Relaxed structures: Pnma Ru2Si(010) on Fd-3m ZrMo2(110)

1 cell of Ru2Si(010) on 1 of ZrMo2(110), with [100] along [1-10]; the film is strained by +2.8% and +2.0% in the plane and −2.6% along its normal. The learned potential PET-MAD placed the film on the substrate, for up to three pairs of terminations. DFT then relaxed up to 6 Å on each side of the interface, with the rest of the substrate held and the rest of the film rigid, and the same atoms of each slab alone.

The interface (20 Mo, 24 Ru, 12 Si and 10 Zr atoms), relaxed in r2SCAN+rVV10:
66
Lattice="5.3648 0 0 0 7.587 0 0 0 38.4" pbc="T T F"
Mo 2.688 2.633 7.347
Mo 1.305 0.791 8.372
Mo 4.075 0.793 8.37
Zr 0.003 3.604 8.405
Zr 2.689 5.555 8.404
Mo 0.009 6.591 9.528
Mo 2.687 2.785 9.733
Zr 0.001 1.856 11.012
Mo 1.329 4.748 10.988
Mo 4.043 4.749 10.988
Zr 2.685 7.565 10.967
Mo 2.683 2.861 12.338
Mo 0 6.625 12.335
Mo 1.341 0.948 13.656
Mo 4.024 0.948 13.656
Zr 0 3.793 13.656
Zr 2.682 5.69 13.656
Mo 2.687 2.86 14.989
Mo 0.001 6.646 14.988
Zr 0.021 1.908 16.323
Mo 4.026 4.771 16.349
Zr 2.68 0.015 16.356
Mo 1.344 4.771 16.365
Mo 2.699 2.884 17.627
Mo 5.362 6.663 17.673
Mo 4.077 0.986 18.906
Mo 1.356 0.948 19.018
Zr 0.032 3.825 19.021
Zr 2.627 5.734 19.122
Mo 2.848 2.871 20.247
Ru 4.95 6.597 20.361
Ru 0.127 1.75 21.197
Ru 3.023 0.73 21.4
Ru 1.374 4.382 21.413
Si 4.077 4.724 21.49
Si 1.459 6.721 21.588
Ru 3.422 3.111 23.097
Si 0.943 2.946 23.327
Ru 5.34 5.387 23.429
Ru 2.726 5.918 23.416
Ru 0.903 0.444 23.456
Si 3.873 0.69 23.541
Ru 5.167 2.118 25.317
Ru 1.715 4.172 25.268
Si 4.159 4.417 25.262
Ru 2.486 1.55 25.375
Si 1.525 6.691 25.371
Ru 4.405 7.011 25.402
Ru 0.811 0.385 27.28
Si 3.727 0.742 27.288
Si 1.044 2.937 27.29
Ru 3.492 3.286 27.279
Ru 0.04 5.33 27.302
Ru 2.721 5.929 27.305
Ru 2.477 1.586 29.173
Ru 5.162 2.088 29.173
Ru 1.717 4.212 29.268
Si 4.156 4.452 29.259
Si 1.469 6.805 29.261
Ru 4.392 7.051 29.263
Ru 0.036 5.352 31.049
Ru 2.72 5.914 31.053
Ru 0.855 0.539 31.175
Si 3.601 0.638 31.172
Si 0.916 3.035 31.172
Ru 3.539 3.131 31.175

The slab of Fd-3m ZrMo2(110) alone (20 Mo and 10 Zr atoms), relaxed in r2SCAN+rVV10:
30
Lattice="5.3648 0 0 0 7.587 0 0 0 25.92" pbc="T T F"
Mo 2.688 2.633 6.648
Mo 1.305 0.791 7.672
Mo 4.075 0.793 7.67
Zr 0.003 3.604 7.705
Zr 2.689 5.555 7.704
Mo 0.009 6.591 8.828
Mo 2.687 2.785 9.034
Zr 0.001 1.856 10.312
Mo 1.329 4.748 10.288
Mo 4.043 4.749 10.288
Zr 2.685 7.565 10.267
Mo 2.683 2.861 11.639
Mo 0 6.625 11.635
Mo 1.341 0.948 12.957
Mo 4.024 0.948 12.957
Zr 0 3.793 12.957
Zr 2.682 5.69 12.957
Mo 2.682 2.832 14.264
Mo 0 6.642 14.296
Zr 0 1.881 15.632
Mo 1.333 4.772 15.625
Mo 4.032 4.771 15.625
Zr 2.682 0.014 15.656
Mo 2.682 2.866 16.887
Mo 0 6.715 17.048
Zr 5.364 3.72 18.201
Zr 2.682 5.665 18.221
Mo 1.312 0.921 18.286
Mo 4.051 0.921 18.287
Mo 2.682 2.751 19.345

The strained slab of Pnma Ru2Si(010) alone (24 Ru and 12 Si atoms), relaxed in r2SCAN+rVV10:
36
Lattice="5.3648 0 0 0 7.587 0 0 0 23.04" pbc="T T F"
Ru 1.777 4.356 6.644
Si 4.397 4.463 6.639
Si 1.715 6.869 6.638
Ru 4.46 6.974 6.643
Ru 2.634 1.595 6.765
Ru 5.316 2.149 6.766
Ru 0.919 0.433 8.556
Si 3.849 0.704 8.574
Si 1.167 3.039 8.574
Ru 3.601 3.311 8.556
Ru 0.144 5.411 8.634
Ru 2.826 5.92 8.633
Ru 2.614 1.579 10.531
Ru 5.297 2.166 10.532
Ru 1.833 4.23 10.549
Si 4.322 4.555 10.539
Si 1.64 6.776 10.539
Ru 4.514 7.102 10.55
Ru 0.92 0.421 12.483
Si 3.836 0.778 12.491
Si 1.153 2.973 12.493
Ru 3.602 3.322 12.482
Ru 0.149 5.366 12.505
Ru 2.831 5.965 12.508
Ru 2.587 1.622 14.376
Ru 5.272 2.124 14.376
Ru 1.826 4.248 14.472
Si 4.265 4.488 14.462
Si 1.578 6.84 14.464
Ru 4.502 7.087 14.466
Ru 0.146 5.388 16.253
Ru 2.83 5.95 16.256
Ru 0.965 0.575 16.378
Si 3.71 0.674 16.375
Si 1.026 3.071 16.375
Ru 3.649 3.167 16.378

The interface (20 Mo, 24 Ru, 12 Si and 10 Zr atoms), relaxed in r2SCAN+rVV10:
66
Lattice="5.3648 0 0 0 7.587 0 0 0 38.4" pbc="T T F"
Mo 2.695 2.821 7.502
Mo 0.011 6.656 7.495
Mo 1.349 0.944 8.58
Mo 4.03 0.945 8.582
Zr 0.006 3.804 8.669
Zr 2.689 5.68 8.666
Mo 2.687 2.862 9.939
Mo 0.005 6.621 9.941
Zr 2.684 0.004 11.252
Zr 0.002 1.896 11.254
Mo 1.344 4.742 11.279
Mo 4.026 4.742 11.278
Mo 2.682 2.845 12.594
Mo 0 6.639 12.594
Mo 1.341 0.948 13.935
Mo 4.024 0.948 13.935
Zr 0 3.793 13.935
Zr 2.682 5.69 13.935
Mo 2.678 2.844 15.261
Mo 5.361 6.641 15.261
Zr 2.675 0.013 16.611
Zr 5.358 1.887 16.61
Mo 1.314 4.745 16.628
Mo 3.996 4.741 16.628
Mo 2.657 2.841 17.976
Mo 5.34 6.647 17.977
Mo 4.053 0.917 19.246
Mo 1.37 0.985 19.247
Zr 5.275 3.798 19.205
Zr 2.592 5.692 19.206
Ru 2.897 2.521 21.039
Ru 0.215 6.973 21.041
Si 5.361 2.002 21.289
Si 2.68 7.492 21.289
Ru 0.994 4.41 21.454
Ru 3.677 5.085 21.453
Ru 3.989 0.691 23.106
Ru 1.307 1.218 23.106
Ru 4.757 3.284 23.22
Si 2.358 3.59 23.245
Si 5.039 5.905 23.247
Ru 2.075 6.212 23.22
Si 0.122 2.059 25.135
Ru 2.959 2.343 25.148
Ru 1.092 4.463 25.13
Ru 3.775 5.034 25.131
Ru 0.278 7.155 25.148
Si 2.804 7.437 25.134
Ru 3.983 0.656 27.106
Ru 1.3 1.254 27.109
Ru 4.754 3.298 27.083
Si 2.305 3.654 27.092
Si 4.987 5.849 27.093
Ru 2.071 6.198 27.083
Ru 1.056 4.498 28.977
Ru 3.741 5 28.976
Si 0.048 2.13 29.065
Ru 2.971 2.376 29.067
Ru 0.296 7.124 29.072
Si 2.735 7.364 29.063
Ru 3.98 0.677 30.853
Ru 1.299 1.239 30.857
Ru 4.799 3.451 30.979
Si 2.18 3.55 30.975
Si 4.86 5.947 30.976
Ru 2.118 6.043 30.979

The slab of Fd-3m ZrMo2(110) alone (20 Mo and 10 Zr atoms), relaxed in r2SCAN+rVV10:
30
Lattice="5.3648 0 0 0 7.587 0 0 0 25.6" pbc="T T F"
Mo 2.695 2.821 6.978
Mo 0.011 6.656 6.971
Mo 1.349 0.944 8.056
Mo 4.03 0.945 8.058
Zr 0.006 3.804 8.145
Zr 2.689 5.68 8.142
Mo 2.687 2.862 9.416
Mo 0.005 6.621 9.417
Zr 2.684 0.004 10.728
Zr 0.002 1.896 10.731
Mo 1.344 4.742 10.755
Mo 4.026 4.742 10.754
Mo 2.682 2.845 12.07
Mo 0 6.639 12.07
Mo 1.341 0.948 13.412
Mo 4.024 0.948 13.412
Zr 0 3.793 13.412
Zr 2.682 5.69 13.412
Mo 2.681 2.844 14.723
Mo 5.362 6.639 14.722
Zr 2.686 0.016 16.094
Zr 0.005 1.879 16.094
Mo 4.011 4.727 16.102
Mo 1.329 4.756 16.101
Mo 2.695 2.816 17.436
Mo 0.008 6.667 17.434
Mo 4.098 0.86 18.639
Mo 1.405 1.041 18.643
Zr 0.022 3.756 18.617
Zr 2.704 5.73 18.616

The interface (20 Mo, 24 Ru, 12 Si and 10 Zr atoms), relaxed in r2SCAN+rVV10:
66
Lattice="5.3648 0 0 0 7.587 0 0 0 35.84" pbc="T T F"
Zr 0.007 1.972 6.513
Mo 1.361 4.738 6.535
Zr 2.688 7.522 6.514
Mo 4.045 4.755 6.551
Mo 2.689 2.867 7.619
Mo 0.008 6.629 7.626
Mo 1.341 0.947 8.999
Mo 4.025 0.954 8.999
Zr 0.003 3.812 9.06
Zr 2.684 5.678 9.06
Mo 2.682 2.834 10.372
Mo 0.001 6.649 10.375
Zr 2.682 0 11.699
Zr 0 1.897 11.699
Mo 1.341 4.742 11.699
Mo 4.024 4.742 11.699
Mo 2.682 2.845 13.04
Mo 0 6.639 13.04
Mo 1.355 0.948 14.351
Mo 4.038 0.949 14.352
Zr 0.003 3.811 14.399
Zr 2.686 5.673 14.398
Mo 2.693 2.88 15.686
Mo 0.011 6.603 15.685
Zr 2.668 0.019 16.986
Zr 5.351 1.878 16.987
Mo 1.365 4.749 17.154
Mo 4.048 4.735 17.154
Mo 2.693 2.632 18.291
Mo 0.012 6.852 18.291
Ru 0.279 3.196 19.324
Ru 2.961 6.285 19.322
Ru 1.392 0.835 19.626
Ru 4.074 1.06 19.625
Si 3.451 4.156 19.933
Si 0.767 5.326 19.932
Ru 2.545 2.48 21.45
Ru 5.226 7.002 21.45
Si 0.108 2.001 21.524
Si 2.791 7.481 21.523
Ru 4.617 4.451 21.838
Ru 1.935 5.032 21.837
Ru 1.552 0.653 23.462
Ru 4.235 1.242 23.463
Ru 0.82 3.247 23.556
Si 3.256 3.584 23.589
Si 0.574 5.897 23.589
Ru 3.502 6.235 23.556
Si 0.122 2.048 25.497
Ru 2.571 2.397 25.486
Ru 4.483 4.442 25.509
Ru 1.8 5.04 25.512
Ru 5.254 7.084 25.487
Si 2.805 7.44 25.495
Ru 1.556 0.697 27.38
Ru 4.241 1.199 27.38
Ru 0.796 3.323 27.476
Si 3.235 3.563 27.466
Si 0.548 5.916 27.468
Ru 3.471 6.162 27.47
Ru 4.48 4.463 29.256
Ru 1.799 5.025 29.26
Si 5.36 2.146 29.379
Ru 2.618 2.242 29.382
Ru 5.299 7.237 29.382
Si 2.68 7.337 29.379

The slab of Fd-3m ZrMo2(110) alone (20 Mo and 10 Zr atoms), relaxed in r2SCAN+rVV10:
30
Lattice="5.3648 0 0 0 7.587 0 0 0 25.6" pbc="T T F"
Zr 0.007 1.972 6.988
Mo 1.361 4.738 7.009
Mo 4.045 4.755 7.026
Zr 2.688 7.522 6.989
Mo 2.689 2.867 8.094
Mo 0.008 6.629 8.101
Mo 1.341 0.947 9.473
Mo 4.025 0.954 9.473
Zr 0.003 3.812 9.535
Zr 2.684 5.678 9.535
Mo 2.682 2.834 10.846
Mo 0.001 6.649 10.85
Zr 2.682 0 12.173
Zr 0 1.897 12.173
Mo 1.341 4.742 12.173
Mo 4.024 4.742 12.173
Mo 2.682 2.845 13.515
Mo 0 6.639 13.515
Mo 1.342 0.948 14.819
Mo 4.024 0.948 14.819
Zr 0 3.807 14.87
Zr 2.682 5.676 14.87
Mo 2.683 2.828 16.189
Mo 0 6.655 16.189
Zr 2.683 0.004 17.454
Zr 0 1.892 17.454
Mo 1.341 4.742 17.582
Mo 4.024 4.741 17.58
Mo 2.682 2.814 18.608
Mo 0.001 6.67 18.608
